Relaxed point defects in ZrW2O8 (P213)

Each is one defect in a periodic cell, named by the atoms that it adds and removes. Nearby atoms may have rearranged, and its site needn't be the most stable one. Unless it was free, the lattice is the bulk crystal's, which may come from another functional.

O in place of one Zr atom (O65W16Zr7, charge -3, atomic moments summing to 0.9 μB), loosely relaxed in r2SCAN:
88
Lattice="9.2094 9.2094 0 9.2094 0 -9.2094 0 9.2094 -9.2094" pbc="T T T"
O 16.698 16.797 -18.133
O 14.154 15.673 -16.778
O 11.057 10.627 -16.361
O 11.15 9.293 -16.202
Zr 16.028 16.23 -16.213
O 8.776 7.418 -15.515
O 13.686 10.717 -15.288
W 10.142 8.357 -14.816
O 15.569 15.77 -14.271
O 9.352 9.694 -14.119
O 13.492 14.055 -14.031
O 11.514 11.812 -13.489
O 10.891 7.576 -13.365
W 14.62 14.841 -13.017
O 15.479 13.427 -12.265
O 8.966 12.178 -12.224
W 10.765 12.434 -12.086
O 18.11 11.993 -11.972
O 10.833 5.006 -11.875
O 11.13 14.206 -11.944
O 13.494 15.775 -11.928
Zr 7.06 11.628 -11.771
O 6.886 6.821 -11.671
O 5.129 10.932 -11.577
Zr 16.035 11.554 -11.597
Zr 11.332 6.996 -11.407
Zr 11.535 16.135 -11.358
O 7.683 9.676 -11.258
O 11.928 8.942 -11.013
O 14.102 11.046 -11.013
O 9.382 7.549 -10.863
O 16.722 9.666 -10.91
O 9.538 16.641 -10.912
O 2.855 8.796 -10.778
O 11.455 11.564 -10.695
W 7.634 7.973 -10.596
W 4.288 9.875 -10.354
O 5.592 8.69 -10.078
W 12.928 10.069 -10.006
O 7.121 3.101 -9.777
O 7.345 12.111 -9.758
O 11.821 6.514 -9.483
O 9.285 13.918 -9.438
O 11.992 15.418 -9.378
O 14.035 8.93 -9.33
O 9.598 4.124 -9.108
O 7.541 7.458 -8.851
O 4.111 10.699 -8.861
O 12.184 10.647 -8.411
W 8.266 12.963 -8.42
W 8.179 3.516 -8.329
W 12.342 6.264 -7.751
W 3.264 5.85 -7.699
O 4.979 6.315 -7.525
O 9.605 12.061 -7.533
O 7.465 14.323 -7.505
O 8.668 2.099 -7.448
O 5.994 2.616 -7.386
O 11.888 4.685 -7.292
O 7.542 4.918 -7.278
O 12.2 13.325 -7.35
O 6.958 11.729 -7.136
Zr 7.005 6.819 -6.938
O 11.499 7.425 -6.707
Zr 11.39 11.446 -6.723
O 2.266 6.822 -6.628
O 6.584 8.845 -6.57
O 15.481 9.028 -6.57
O 8.908 7.079 -6.205
W 5.757 1.486 -6.088
O 10.432 9.767 -6.104
W 6.176 10.541 -6.053
O 13.196 10.726 -5.768
W 9.979 8.21 -5.27
O 6.265 6.505 -5.005
O 10.931 12.233 -4.79
O 4.324 4.627 -4.741
O 6.658 2.03 -4.634
O 6.679 10.844 -4.331
O 11.16 7.508 -4.081
O 8.814 8.787 -4.132
W 5.337 5.6 -3.74
W 1.394 3.257 -3.036
O 6.286 4.33 -2.847
O 4.081 6.532 -2.803
O 6.746 6.951 -2.395
O 2.477 2.256 -2.105
W 7.829 7.926 -1.436

O in place of one Zr atom (O65W16Zr7, charge +1, atomic moments summing to 0.8 μB), loosely relaxed in r2SCAN:
88
Lattice="9.2094 9.2094 0 9.2094 0 -9.2094 0 9.2094 -9.2094" pbc="T T T"
O 11.116 10.987 -18.234
O 16.701 16.74 -18.055
O 10.844 10.855 -16.79
O 12.19 13.649 -16.814
O 14.219 15.664 -16.847
O 9.408 11.156 -16.618
O 10.994 9.378 -16.479
Zr 16.058 16.12 -16.135
O 15.579 18.127 -15.573
O 8.827 7.348 -15.456
O 13.655 10.849 -15.436
W 10.132 8.429 -14.927
O 9.249 9.758 -14.31
O 15.562 15.588 -14.237
O 10.852 12.151 -13.962
O 13.654 13.658 -13.944
O 10.914 7.768 -13.444
O 15.668 10.786 -13.405
O 6.326 10.861 -13.387
W 14.647 14.649 -12.972
W 10.494 12.46 -12.312
O 10.863 5.044 -12.111
O 18.136 12.064 -12.061
O 15.603 13.399 -12.052
O 8.756 12.012 -12.019
O 10.79 14.227 -11.982
O 13.397 15.575 -12.021
O 6.809 6.811 -11.608
Zr 11.51 7.025 -11.567
Zr 16.132 11.498 -11.57
Zr 11.496 16.06 -11.497
Zr 6.861 11.511 -11.408
O 11.584 11.473 -11.309
O 12.079 8.914 -11.072
O 2.967 8.827 -11.033
O 7.507 9.533 -11.015
O 9.533 7.408 -10.916
O 16.742 9.575 -10.927
O 14.241 11.099 -10.886
O 9.572 16.699 -10.888
O 4.97 10.921 -10.694
W 7.814 7.815 -10.606
W 12.926 10.168 -10.06
W 3.493 10.164 -9.994
O 12.009 6.413 -9.671
O 7.377 2.958 -9.592
O 7.359 12.061 -9.514
O 12.05 15.565 -9.492
O 9.392 13.83 -9.294
O 9.764 4.139 -9.121
O 13.857 9.129 -9.045
O 7.411 7.512 -8.885
O 11.998 11.064 -8.758
O 4.133 9.337 -8.641
W 8.426 3.499 -8.269
W 8.365 12.91 -8.257
W 12.458 6.101 -7.937
W 3.282 6.067 -7.791
O 5.028 6.329 -7.553
O 7.728 4.974 -7.509
O 9.659 11.982 -7.347
O 12.095 13.592 -7.348
O 7.536 14.234 -7.342
O 7.087 11.59 -6.954
O 7.18 2.445 -6.85
Zr 7.011 6.863 -6.909
O 11.461 7.08 -6.832
O 2.35 7.163 -6.76
Zr 11.596 11.585 -6.824
O 6.398 8.755 -6.408
O 11.074 9.647 -6.433
O 8.906 7.339 -6.338
O 13.608 11.061 -6.33
W 6.102 10.493 -5.957
W 6.081 1.41 -5.925
W 10.166 8.354 -5.502
O 6.526 6.181 -5.029
O 11.075 12.082 -4.815
O 4.453 4.449 -4.748
O 9.127 9.384 -4.587
O 11.093 7.543 -4.175
W 5.446 5.446 -3.762
W 1.419 3.294 -3.138
O 4.181 6.531 -3.03
O 6.188 4.185 -2.678
O 6.832 6.837 -2.375
O 2.447 2.375 -2.025
W 7.842 7.844 -1.366

O in place of one W atom (O65W15Zr8, charge +4), loosely relaxed in r2SCAN:
88
Lattice="9.2094 9.2094 0 9.2094 0 -9.2094 0 9.2094 -9.2094" pbc="T T T"
O 16.642 16.794 -18.023
O 14.086 15.662 -16.79
O 12.158 13.453 -16.73
Zr 11.507 11.544 -16.171
Zr 15.968 16.167 -16.132
O 10.892 9.637 -15.47
O 13.449 10.979 -15.549
O 8.652 7.698 -15.344
W 10.276 8.087 -14.814
O 10.873 12.168 -14.224
O 15.487 15.604 -14.192
O 13.594 13.498 -14.118
O 15.556 10.9 -13.49
O 10.758 7.064 -13.403
O 6.46 10.875 -13.437
O 9.751 9.447 -13.265
W 14.535 14.508 -13.102
W 10.458 12.382 -12.514
O 9.128 8.923 -12.229
O 8.737 12.023 -12.204
O 15.606 13.42 -12.13
O 10.762 14.073 -12.08
O 13.363 15.425 -12.073
O 18.169 11.896 -12.019
O 11.079 4.717 -11.893
Zr 16.166 11.488 -11.557
Zr 11.451 6.661 -11.488
O 11.613 8.859 -11.497
O 11.488 11.368 -11.475
Zr 6.772 11.695 -11.523
Zr 11.425 16.014 -11.53
O 2.905 8.623 -10.971
O 10.36 8.564 -10.973
O 16.644 9.511 -11.015
O 14.161 11.136 -10.935
O 9.505 16.616 -10.882
O 5.195 10.665 -10.822
W 12.76 10.236 -10.31
O 6.632 6.583 -10.245
O 7.428 7.537 -10.06
W 3.791 9.837 -9.973
O 13.516 8.797 -9.745
O 7.339 2.928 -9.648
O 7.459 12.072 -9.64
O 9.274 4.852 -9.501
O 11.835 6.373 -9.51
O 12.065 15.404 -9.522
O 9.363 13.979 -9.331
O 4.638 8.798 -8.899
O 7.601 7.956 -8.837
O 2.779 10.786 -8.798
O 12.152 10.976 -8.805
W 8.346 3.85 -8.457
W 8.372 12.996 -8.334
W 3.218 5.972 -7.815
W 12.365 5.99 -7.828
O 9.645 2.887 -7.621
O 7.467 5.151 -7.504
O 9.655 12.038 -7.47
O 4.907 6.355 -7.45
O 12.117 13.503 -7.401
O 7.536 14.323 -7.373
O 6.963 11.701 -6.992
O 7.045 2.487 -6.941
Zr 11.538 11.479 -6.855
Zr 6.867 6.943 -6.786
O 2.103 7.044 -6.818
O 11.372 6.887 -6.732
O 6.312 8.931 -6.46
O 15.432 8.963 -6.474
O 11.034 9.561 -6.451
O 8.772 7.467 -6.372
O 4.314 1.947 -6.245
W 6.02 1.466 -5.972
W 5.971 10.645 -6.02
W 10.074 8.37 -5.461
O 6.457 6.438 -4.895
O 11.025 12.034 -4.909
O 4.317 4.821 -4.729
O 9.136 9.422 -4.49
O 10.987 7.45 -4.178
W 5.368 5.657 -3.669
W 1.474 3.019 -3.164
O 4.145 6.731 -2.833
O 6.009 4.239 -2.692
O 2.522 1.978 -2.253
O 6.765 6.745 -2.278
W 7.789 7.815 -1.345

O in place of one W atom (O65W15Zr8, charge -2), loosely relaxed in r2SCAN:
88
Lattice="9.2094 9.2094 0 9.2094 0 -9.2094 0 9.2094 -9.2094" pbc="T T T"
O 16.643 16.753 -18.152
O 14.155 15.488 -16.876
O 12.117 13.465 -16.618
Zr 11.534 11.499 -16.127
Zr 16.01 16.164 -15.988
O 8.831 7.466 -15.579
O 11.031 9.598 -15.619
O 13.508 11.082 -15.522
W 10.089 8.35 -14.667
O 15.434 15.814 -14.324
O 11.053 12.128 -14.154
O 13.295 14.003 -13.743
O 9.169 9.367 -13.625
O 11.029 7.342 -13.476
O 15.589 10.896 -13.504
O 6.383 10.87 -13.428
O 14.078 14.662 -13.015
W 10.628 12.386 -12.434
O 8.895 12.025 -12.153
O 13.433 15.583 -12.221
O 18.009 12.096 -12.147
O 10.964 4.817 -12.041
O 10.921 14.099 -11.995
O 15.121 13.216 -11.659
Zr 11.444 6.798 -11.541
O 11.628 11.359 -11.45
Zr 6.94 11.522 -11.499
Zr 15.97 11.641 -11.503
Zr 11.467 16.065 -11.518
O 6.724 6.95 -11.429
O 3.001 8.714 -11.061
O 9.502 7.295 -10.978
O 11.899 8.727 -11.022
O 16.823 9.509 -11.01
O 7.608 9.634 -10.972
O 4.995 11.061 -10.952
O 9.608 16.59 -10.938
O 14.238 10.617 -10.815
W 7.847 7.885 -10.557
W 3.77 10.045 -10.085
W 12.842 9.881 -9.98
O 11.977 6.187 -9.603
O 7.383 12.184 -9.62
O 12.133 15.463 -9.609
O 7.424 2.746 -9.505
O 9.435 4.59 -9.421
O 9.41 14.008 -9.314
O 4.79 9.115 -9.058
O 13.581 8.796 -8.865
O 7.523 7.66 -8.797
O 2.77 10.911 -8.833
O 11.935 10.979 -8.831
W 8.393 3.72 -8.361
W 8.383 13.025 -8.338
W 3.27 5.986 -7.872
W 12.426 5.963 -7.879
O 7.557 5.106 -7.504
O 4.979 6.398 -7.534
O 9.63 12.028 -7.455
O 9.616 2.752 -7.406
O 12.159 13.491 -7.426
O 7.53 14.237 -7.339
O 7.048 11.582 -7.014
Zr 6.929 6.949 -6.937
O 2.243 7.017 -6.92
O 11.451 7.001 -6.863
Zr 11.531 11.538 -6.914
O 7.002 2.642 -6.848
O 15.6 9.089 -6.557
O 11.014 9.599 -6.483
O 6.264 8.876 -6.385
O 8.828 7.424 -6.296
O 13.488 11.066 -6.297
W 6.011 1.504 -5.971
W 6.007 10.614 -6.005
W 10.136 8.369 -5.475
O 6.453 6.345 -5.036
O 10.959 12.045 -4.941
O 4.497 4.503 -4.739
O 9.208 9.408 -4.466
O 11.088 7.445 -4.233
W 5.488 5.503 -3.744
W 1.327 3.123 -3.22
O 4.194 6.451 -2.882
O 6.361 4.214 -2.803
O 6.799 6.823 -2.447
O 2.285 2.052 -2.214
W 7.848 7.81 -1.425

O in place of one W atom (O65W15Zr8, charge -4), loosely relaxed in r2SCAN:
88
Lattice="9.2094 9.2094 0 9.2094 0 -9.2094 0 9.2094 -9.2094" pbc="T T T"
O 16.739 16.665 -18.138
O 14.153 15.562 -16.693
Zr 11.742 11.819 -15.974
Zr 16.132 16.134 -15.871
O 8.921 7.747 -15.639
O 11.171 9.771 -15.491
O 13.682 11.1 -15.48
O 15.455 18.174 -15.542
O 12.456 13.834 -15.124
W 10.174 8.538 -14.622
O 16.019 15.571 -14.205
O 10.962 11.983 -14.01
O 12.973 13.959 -13.723
O 9.23 9.514 -13.555
O 11.085 7.46 -13.439
O 15.666 11.01 -13.425
O 6.33 10.809 -13.273
O 12.745 15.257 -13.144
W 10.52 12.391 -12.339
O 8.784 12.015 -12.064
O 18.176 12.049 -12.094
O 10.675 14.14 -12.024
O 11.049 4.888 -11.946
Zr 11.526 16.045 -11.734
O 6.499 7.193 -11.468
Zr 11.427 6.905 -11.438
Zr 6.874 11.517 -11.372
Zr 16.137 11.675 -11.381
O 11.542 11.479 -11.258
O 15.558 13.339 -11.188
O 9.41 7.253 -11.045
O 2.996 8.691 -11.04
O 11.894 8.847 -10.981
O 14.229 10.784 -10.968
O 9.654 16.486 -10.952
O 7.675 9.667 -10.81
O 5.024 10.967 -10.69
W 7.763 7.882 -10.564
W 12.939 10.003 -10.019
W 3.738 9.931 -9.918
O 12.211 15.403 -9.802
O 12.054 6.479 -9.46
O 7.403 12.19 -9.533
O 7.676 2.465 -9.352
O 9.381 4.63 -9.386
O 9.525 13.915 -9.284
O 13.83 8.934 -9.011
O 4.712 8.902 -8.934
O 7.446 7.554 -8.82
O 12.164 11.075 -8.753
O 2.757 10.77 -8.664
W 8.457 3.681 -8.286
W 8.468 12.986 -8.285
O 12.125 4.155 -8.115
W 3.256 6.012 -8.028
W 12.445 5.936 -7.756
O 4.96 6.351 -7.597
O 7.447 4.979 -7.459
O 12.106 13.556 -7.458
O 9.708 12.005 -7.362
O 9.76 2.956 -7.251
O 7.63 14.228 -7.342
O 2.265 7.11 -7.116
O 7.178 11.526 -6.976
Zr 6.881 6.868 -6.932
Zr 11.618 11.583 -6.866
O 11.364 6.961 -6.801
O 7.153 2.45 -6.7
O 11.092 9.604 -6.64
O 8.807 7.31 -6.418
O 6.311 8.823 -6.282
O 4.355 1.938 -6.205
W 6.158 10.589 -5.914
W 6.036 1.433 -5.83
W 10.017 8.467 -5.694
O 8.885 9.629 -5.092
O 6.388 6.268 -5.019
O 11.101 12.041 -4.857
O 4.375 4.519 -4.626
O 10.771 7.868 -4.182
W 5.424 5.504 -3.672
W 1.475 3.174 -3.14
O 4.191 6.525 -2.819
O 6.224 4.177 -2.707
O 6.845 6.742 -2.434
O 2.416 2.116 -2.113
O 7.672 9.426 -1.82
W 7.918 7.725 -1.417

O in place of one W atom (O65W15Zr8, charge +3, atomic moments summing to 0.8 μB), loosely relaxed in r2SCAN:
88
Lattice="9.2094 9.2094 0 9.2094 0 -9.2094 0 9.2094 -9.2094" pbc="T T T"
O 16.601 16.735 -18.032
O 12.121 13.475 -16.699
O 14.094 15.635 -16.733
Zr 11.505 11.555 -16.139
Zr 15.982 16.154 -16.104
O 10.915 9.632 -15.471
O 13.444 11.001 -15.528
O 8.674 7.713 -15.365
W 10.297 8.084 -14.816
O 10.921 12.174 -14.168
O 13.711 13.553 -14.171
O 15.563 15.65 -14.128
O 15.559 10.909 -13.454
O 10.758 7.058 -13.402
O 6.445 10.801 -13.399
O 9.802 9.447 -13.268
W 14.584 14.54 -13.074
W 10.451 12.383 -12.47
O 9.194 8.926 -12.215
O 8.733 11.986 -12.19
O 15.591 13.386 -12.113
O 13.31 15.399 -12.116
O 18.165 11.928 -12.003
O 10.72 14.077 -12.029
O 11.094 4.735 -11.888
Zr 11.529 6.676 -11.511
O 11.686 8.879 -11.535
Zr 16.178 11.489 -11.518
Zr 6.753 11.714 -11.528
Zr 11.432 16.025 -11.513
O 11.473 11.383 -11.411
O 10.436 8.577 -10.98
O 16.648 9.504 -10.985
O 2.897 8.641 -10.948
O 14.171 11.114 -10.904
O 9.505 16.62 -10.859
O 5.159 10.728 -10.778
O 6.43 6.444 -10.517
O 7.234 7.433 -10.3
W 12.77 10.222 -10.28
W 3.76 9.879 -9.946
O 13.51 8.789 -9.683
O 7.351 2.918 -9.613
O 7.415 12.136 -9.639
O 11.905 6.367 -9.528
O 12.065 15.406 -9.525
O 9.359 4.784 -9.424
O 9.351 13.996 -9.288
O 7.402 7.724 -8.906
O 4.557 8.863 -8.822
O 2.731 10.86 -8.805
O 12.163 10.98 -8.784
W 8.363 3.83 -8.402
W 8.356 12.994 -8.312
W 3.243 5.965 -7.822
W 12.37 6.001 -7.822
O 9.617 2.844 -7.515
O 4.934 6.33 -7.506
O 9.646 12.006 -7.49
O 7.508 5.106 -7.432
O 12.13 13.492 -7.42
O 7.55 14.311 -7.31
Zr 6.944 7.049 -7.059
O 6.974 11.704 -6.973
O 7.013 2.445 -6.9
O 11.37 6.929 -6.759
O 2.144 7.041 -6.805
Zr 11.532 11.492 -6.85
O 15.399 8.932 -6.471
O 6.298 8.962 -6.403
O 11.038 9.582 -6.429
O 8.781 7.504 -6.312
O 4.29 1.925 -6.194
W 5.969 10.666 -5.986
W 5.992 1.425 -5.935
W 10.074 8.399 -5.424
O 6.411 6.467 -5.047
O 10.993 12.077 -4.917
O 4.283 4.833 -4.815
O 9.168 9.469 -4.435
O 10.987 7.444 -4.168
W 5.395 5.677 -3.818
W 1.466 3.048 -3.167
O 6.091 4.244 -2.865
O 4.188 6.749 -2.913
O 2.512 1.986 -2.277
O 6.793 6.753 -2.344
W 7.78 7.796 -1.347

O in place of one W atom (O65W15Zr8, charge -1, atomic moments summing to 0.9 μB), loosely relaxed in r2SCAN:
88
Lattice="9.2094 9.2094 0 9.2094 0 -9.2094 0 9.2094 -9.2094" pbc="T T T"
O 16.596 16.84 -18.129
O 14.174 15.479 -16.818
O 12.107 13.443 -16.615
Zr 16.075 16.181 -16.168
Zr 11.503 11.47 -16.122
O 15.645 18.256 -15.765
O 8.854 7.342 -15.662
O 10.989 9.573 -15.592
O 13.484 11.06 -15.501
W 10.051 8.288 -14.692
O 15.391 16.412 -14.305
O 11.006 12.135 -14.165
O 9.032 9.264 -13.711
O 13.19 14.102 -13.734
O 15.596 10.81 -13.502
O 6.401 10.93 -13.468
O 10.96 7.344 -13.434
O 14.035 14.709 -12.978
W 10.596 12.373 -12.432
O 18.016 12.088 -12.183
O 8.878 11.97 -12.146
O 10.958 4.825 -12.023
O 15.205 13.267 -12.003
O 13.457 15.466 -11.992
O 10.849 14.082 -11.937
Zr 15.993 11.673 -11.572
O 6.9 6.817 -11.457
Zr 11.477 6.805 -11.525
O 11.601 11.335 -11.465
Zr 6.914 11.499 -11.497
Zr 11.43 16.042 -11.484
O 2.968 8.698 -11.061
O 12.068 8.713 -11.069
O 7.532 9.59 -10.989
O 16.767 9.595 -11.04
O 4.972 11.058 -10.964
O 9.603 7.418 -10.874
O 9.546 16.648 -10.945
O 14.229 10.811 -10.841
W 7.886 7.867 -10.545
W 3.761 10.022 -10.09
W 12.912 9.924 -10.013
O 7.392 2.915 -9.612
O 12.038 6.197 -9.582
O 7.386 12.171 -9.596
O 12.062 15.486 -9.551
O 9.467 4.675 -9.383
O 9.274 14.101 -9.202
O 4.8 9.088 -9.088
O 13.773 8.888 -8.94
O 7.525 7.618 -8.794
O 2.774 10.87 -8.817
O 11.914 10.901 -8.83
W 8.406 3.755 -8.389
W 8.318 13.016 -8.272
W 12.438 5.939 -7.858
W 3.285 5.962 -7.84
O 5.014 6.342 -7.557
O 9.606 2.708 -7.492
O 9.62 12.034 -7.471
O 7.606 5.08 -7.43
O 12.17 13.455 -7.436
O 7.42 14.209 -7.212
O 7.028 11.555 -7.002
O 6.982 2.583 -6.948
Zr 6.943 6.934 -6.926
O 11.455 6.988 -6.866
Zr 11.538 11.509 -6.918
O 2.311 6.984 -6.823
O 6.227 8.844 -6.401
O 11.012 9.585 -6.429
O 8.828 7.438 -6.253
O 13.493 11.003 -6.324
W 6.024 1.479 -6.001
W 5.981 10.574 -6.005
W 10.164 8.334 -5.423
O 6.468 6.336 -5.019
O 10.983 12.063 -4.953
O 4.559 4.41 -4.776
O 9.28 9.35 -4.356
O 11.136 7.354 -4.226
W 5.494 5.448 -3.769
W 1.341 3.132 -3.233
O 4.188 6.385 -2.927
O 6.396 4.231 -2.766
O 6.771 6.903 -2.423
O 2.278 2.058 -2.216
W 7.811 7.897 -1.43

O in place of one W atom (O65W15Zr8, charge -3, atomic moments summing to 0.9 μB), loosely relaxed in r2SCAN:
88
Lattice="9.2094 9.2094 0 9.2094 0 -9.2094 0 9.2094 -9.2094" pbc="T T T"
O 16.639 16.646 -18.231
O 14.141 15.577 -16.654
O 12.134 13.525 -16.639
Zr 11.59 11.565 -16.091
O 8.984 7.598 -15.874
Zr 16.132 16.173 -15.95
O 11.17 9.638 -15.587
O 13.575 11.12 -15.569
W 10.113 8.402 -14.751
O 16.1 15.885 -14.198
O 11.051 12.115 -14.128
O 13.195 13.908 -13.891
O 9.098 9.433 -13.817
O 10.912 7.38 -13.456
O 15.575 11.006 -13.504
O 6.333 10.819 -13.413
O 13.99 14.583 -13.152
W 10.593 12.413 -12.425
O 13.28 15.524 -12.32
O 8.853 12.037 -12.172
O 18.03 12.083 -12.135
O 10.97 4.831 -12.05
O 10.842 14.133 -12.034
Zr 11.378 6.816 -11.542
Zr 6.917 11.508 -11.51
Zr 11.546 16.074 -11.547
O 11.587 11.413 -11.404
Zr 16.001 11.6 -11.436
O 15.254 13.202 -11.268
O 6.524 6.993 -11.183
O 9.398 7.181 -10.986
O 2.957 8.743 -10.969
O 11.772 8.76 -11.009
O 7.626 9.618 -11.017
O 9.595 16.522 -11.021
O 14.207 10.538 -10.874
O 4.996 11.028 -10.912
W 7.798 7.89 -10.504
W 12.805 9.876 -10
W 3.746 10.067 -10.022
O 12.046 6.256 -9.594
O 7.369 12.134 -9.622
O 12.064 15.487 -9.577
O 9.495 4.449 -9.476
O 7.562 2.514 -9.42
O 9.371 13.986 -9.366
O 13.506 8.756 -8.892
O 4.736 9.152 -8.95
O 2.737 10.993 -8.821
O 11.986 11.019 -8.828
O 7.603 7.815 -8.71
W 8.437 3.659 -8.368
W 8.375 13.003 -8.362
W 3.309 5.994 -7.874
W 12.446 6.037 -7.849
O 7.572 5.113 -7.639
O 5.041 6.375 -7.642
O 9.661 12.058 -7.474
O 12.181 13.505 -7.417
O 7.507 14.199 -7.366
O 9.646 2.799 -7.305
O 7.127 11.503 -7.024
Zr 6.95 6.917 -6.941
O 11.389 7.022 -6.867
Zr 11.542 11.552 -6.913
O 7.01 2.673 -6.788
O 2.384 7.039 -6.838
O 15.598 9.09 -6.586
O 10.969 9.618 -6.546
O 6.27 8.838 -6.28
O 13.493 11.053 -6.3
O 8.819 7.344 -6.221
W 6.015 1.494 -5.968
W 6.049 10.603 -5.989
W 10.089 8.418 -5.493
O 6.39 6.236 -5.095
O 10.955 12.036 -4.942
O 4.4 4.478 -4.705
O 9.109 9.49 -4.57
O 11.076 7.619 -4.221
W 5.421 5.488 -3.744
W 1.337 3.132 -3.219
O 4.136 6.494 -2.929
O 6.257 4.175 -2.789
O 6.771 6.752 -2.533
O 2.31 2.071 -2.218
O 7.604 9.421 -1.843
W 7.846 7.719 -1.495

Zr in place of one O atom (O63W16Zr9, charge +2, atomic moments summing to 1.7 μB), loosely relaxed in r2SCAN:
88
Lattice="9.2094 9.2094 0 9.2094 0 -9.2094 0 9.2094 -9.2094" pbc="T T T"
O 16.647 16.902 -18.152
O 14.409 15.401 -17.05
Zr 16.342 15.987 -16.303
Zr 11.529 11.676 -15.852
O 12.32 13.627 -15.87
O 8.939 7.367 -15.605
O 15.54 17.827 -15.634
O 13.559 11.071 -15.458
O 10.949 9.799 -15.281
W 10.062 8.369 -14.551
O 15.736 15.048 -14.576
Zr 12.003 14.646 -13.902
O 11.086 12.636 -13.766
O 8.885 9.159 -13.588
O 6.345 10.719 -13.604
O 11.006 7.487 -13.29
W 14.775 14.844 -13.036
O 13.174 15.756 -12.403
O 8.755 11.962 -12.251
O 15.224 13.257 -12.301
O 17.983 12.118 -12.206
O 10.889 4.903 -12.038
W 10.422 12.551 -11.953
O 11.057 14.307 -11.882
O 6.455 6.876 -11.711
Zr 6.761 11.471 -11.72
Zr 16.042 11.507 -11.605
Zr 11.407 6.834 -11.378
O 11.447 11.311 -11.336
O 16.693 9.558 -11.178
Zr 11.542 16.305 -11.224
O 7.35 9.518 -11.054
O 14.156 10.885 -11.059
O 9.319 7.322 -11.033
O 4.857 11.23 -10.984
O 9.547 16.671 -10.868
O 11.952 8.718 -10.806
W 7.626 7.796 -10.708
O 2.91 8.92 -10.646
W 12.964 10.002 -10.002
O 9.688 13.05 -10.02
W 3.727 10.367 -9.861
O 7.326 11.937 -9.774
O 7.378 2.874 -9.694
O 9.345 4.685 -9.391
O 11.816 6.242 -9.365
O 12.006 15.491 -9.393
O 7.277 7.484 -8.987
O 13.996 9.071 -8.993
O 4.851 9.56 -8.847
O 12.089 11.017 -8.779
W 8.53 12.679 -8.672
O 2.819 11.334 -8.602
W 8.356 3.721 -8.379
O 8.043 14.28 -8.02
W 12.653 5.957 -7.809
W 3.237 5.985 -7.665
O 9.65 11.755 -7.6
O 4.979 6.345 -7.502
O 7.46 4.989 -7.443
O 9.662 2.919 -7.348
O 12.004 13.496 -7.281
O 7.052 11.776 -7.188
O 7.069 2.163 -7.102
Zr 6.921 6.942 -6.941
Zr 11.575 11.467 -6.841
O 2.349 7.115 -6.686
O 8.919 7.34 -6.465
O 6.455 8.96 -6.547
O 11.045 9.5 -6.407
O 13.536 10.859 -6.402
O 11.763 6.771 -6.327
W 6.104 10.683 -6.161
W 6.029 1.161 -6.127
W 10.114 8.265 -5.468
O 6.365 6.501 -5.027
O 4.299 4.754 -4.884
O 11.034 11.988 -4.874
O 9.121 9.259 -4.492
O 6.564 10.928 -4.463
O 10.898 7.286 -4.075
W 5.36 5.569 -3.808
W 1.317 3.188 -3.191
O 6.224 4.17 -3.024
O 4.145 6.436 -2.752
O 6.829 6.764 -2.392
O 2.183 2.187 -2.053
W 7.805 7.876 -1.469

Zr in place of one O atom (O63W16Zr9, charge +4), loosely relaxed in r2SCAN:
88
Lattice="9.2094 9.2094 0 9.2094 0 -9.2094 0 9.2094 -9.2094" pbc="T T T"
O 16.68 16.888 -18.167
O 14.452 15.32 -17.079
Zr 16.39 16.01 -16.351
O 12.324 13.609 -16.018
Zr 11.488 11.557 -15.877
O 15.578 17.816 -15.67
O 8.942 7.242 -15.541
O 13.558 11.113 -15.496
O 10.912 9.743 -15.267
O 15.634 15.078 -14.558
W 10.064 8.292 -14.517
Zr 12.005 14.639 -13.884
O 11.121 12.689 -13.797
O 15.745 11 -13.662
O 8.873 9.066 -13.564
O 6.362 10.7 -13.624
O 11.037 7.461 -13.255
W 14.823 14.841 -12.998
O 13.18 15.734 -12.462
O 8.771 11.941 -12.29
O 15.083 13.268 -12.285
O 17.941 12.141 -12.192
O 10.852 4.917 -12.001
W 10.414 12.537 -11.946
O 11.111 14.308 -11.933
O 6.435 6.895 -11.708
Zr 6.75 11.474 -11.742
Zr 16.049 11.46 -11.566
O 11.427 11.281 -11.367
Zr 11.418 6.822 -11.347
O 16.684 9.558 -11.16
Zr 11.533 16.303 -11.221
O 7.375 9.519 -11.061
O 9.323 7.338 -10.997
O 14.157 10.881 -11.018
O 4.866 11.235 -10.966
O 9.549 16.661 -10.926
O 11.96 8.692 -10.76
O 2.898 8.932 -10.786
W 7.632 7.811 -10.693
O 9.707 13.067 -10.08
W 12.972 9.978 -9.964
W 3.703 10.337 -9.909
O 7.363 11.918 -9.81
O 7.355 2.929 -9.702
O 9.366 4.687 -9.367
O 12.001 15.54 -9.401
O 11.891 6.199 -9.277
O 7.288 7.513 -8.979
O 14 9.04 -8.953
O 4.784 9.457 -8.915
O 12.077 10.986 -8.76
W 8.55 12.678 -8.706
O 2.775 11.251 -8.613
W 8.352 3.74 -8.366
O 8.043 14.272 -8.051
W 12.704 5.935 -7.725
W 3.245 6.004 -7.673
O 9.681 11.788 -7.635
O 4.984 6.371 -7.507
O 7.489 5.026 -7.429
O 9.654 2.922 -7.332
O 12.036 13.509 -7.311
O 7.07 11.789 -7.201
O 7.055 2.173 -7.116
Zr 6.902 6.968 -6.919
Zr 11.592 11.507 -6.822
O 2.344 7.101 -6.67
O 6.45 8.999 -6.533
O 12.107 6.948 -6.372
O 8.921 7.402 -6.421
O 13.531 10.835 -6.398
O 10.975 9.563 -6.304
W 6.106 10.723 -6.161
W 6.033 1.15 -6.145
W 10.015 8.369 -5.368
O 6.344 6.515 -5.023
O 4.281 4.748 -4.889
O 10.995 12.051 -4.877
O 9.019 9.303 -4.343
O 10.896 7.243 -4.157
W 5.34 5.56 -3.814
W 1.282 3.212 -3.186
O 6.229 4.17 -3.043
O 4.137 6.398 -2.718
O 6.819 6.773 -2.402
O 2.171 2.206 -2.071
W 7.81 7.866 -1.492
